Relaxed crystal structures

GeSi2 (Cmc21), relaxed in HSE06:
{"group": "Cmc2_1", "cell": {"a": 11.65, "b": 6.727, "c": 6.411}, "sites": [["Ge", "8b", 0.166, 0.8327, 0], ["Si", "4a", 0, 0.3348, -0.0009], ["Si", "8b", 0.1642, 0.8308, 0.3764], ["Si", "4a", 0, 0.3383, 0.3692]]}

Ge5Si (Imm2), relaxed in HSE06:
{"group": "Imm2", "cell": {"a": 3.986, "b": 11.957, "c": 5.639}, "sites": [["Si", "2a", 0, 0, 0], ["Ge", "4d", 0, 0.3338, 0], ["Ge", "4d", 0, 0.1641, 0.2462], ["Ge", "2b", 0, 0.5, 0.2575]]}
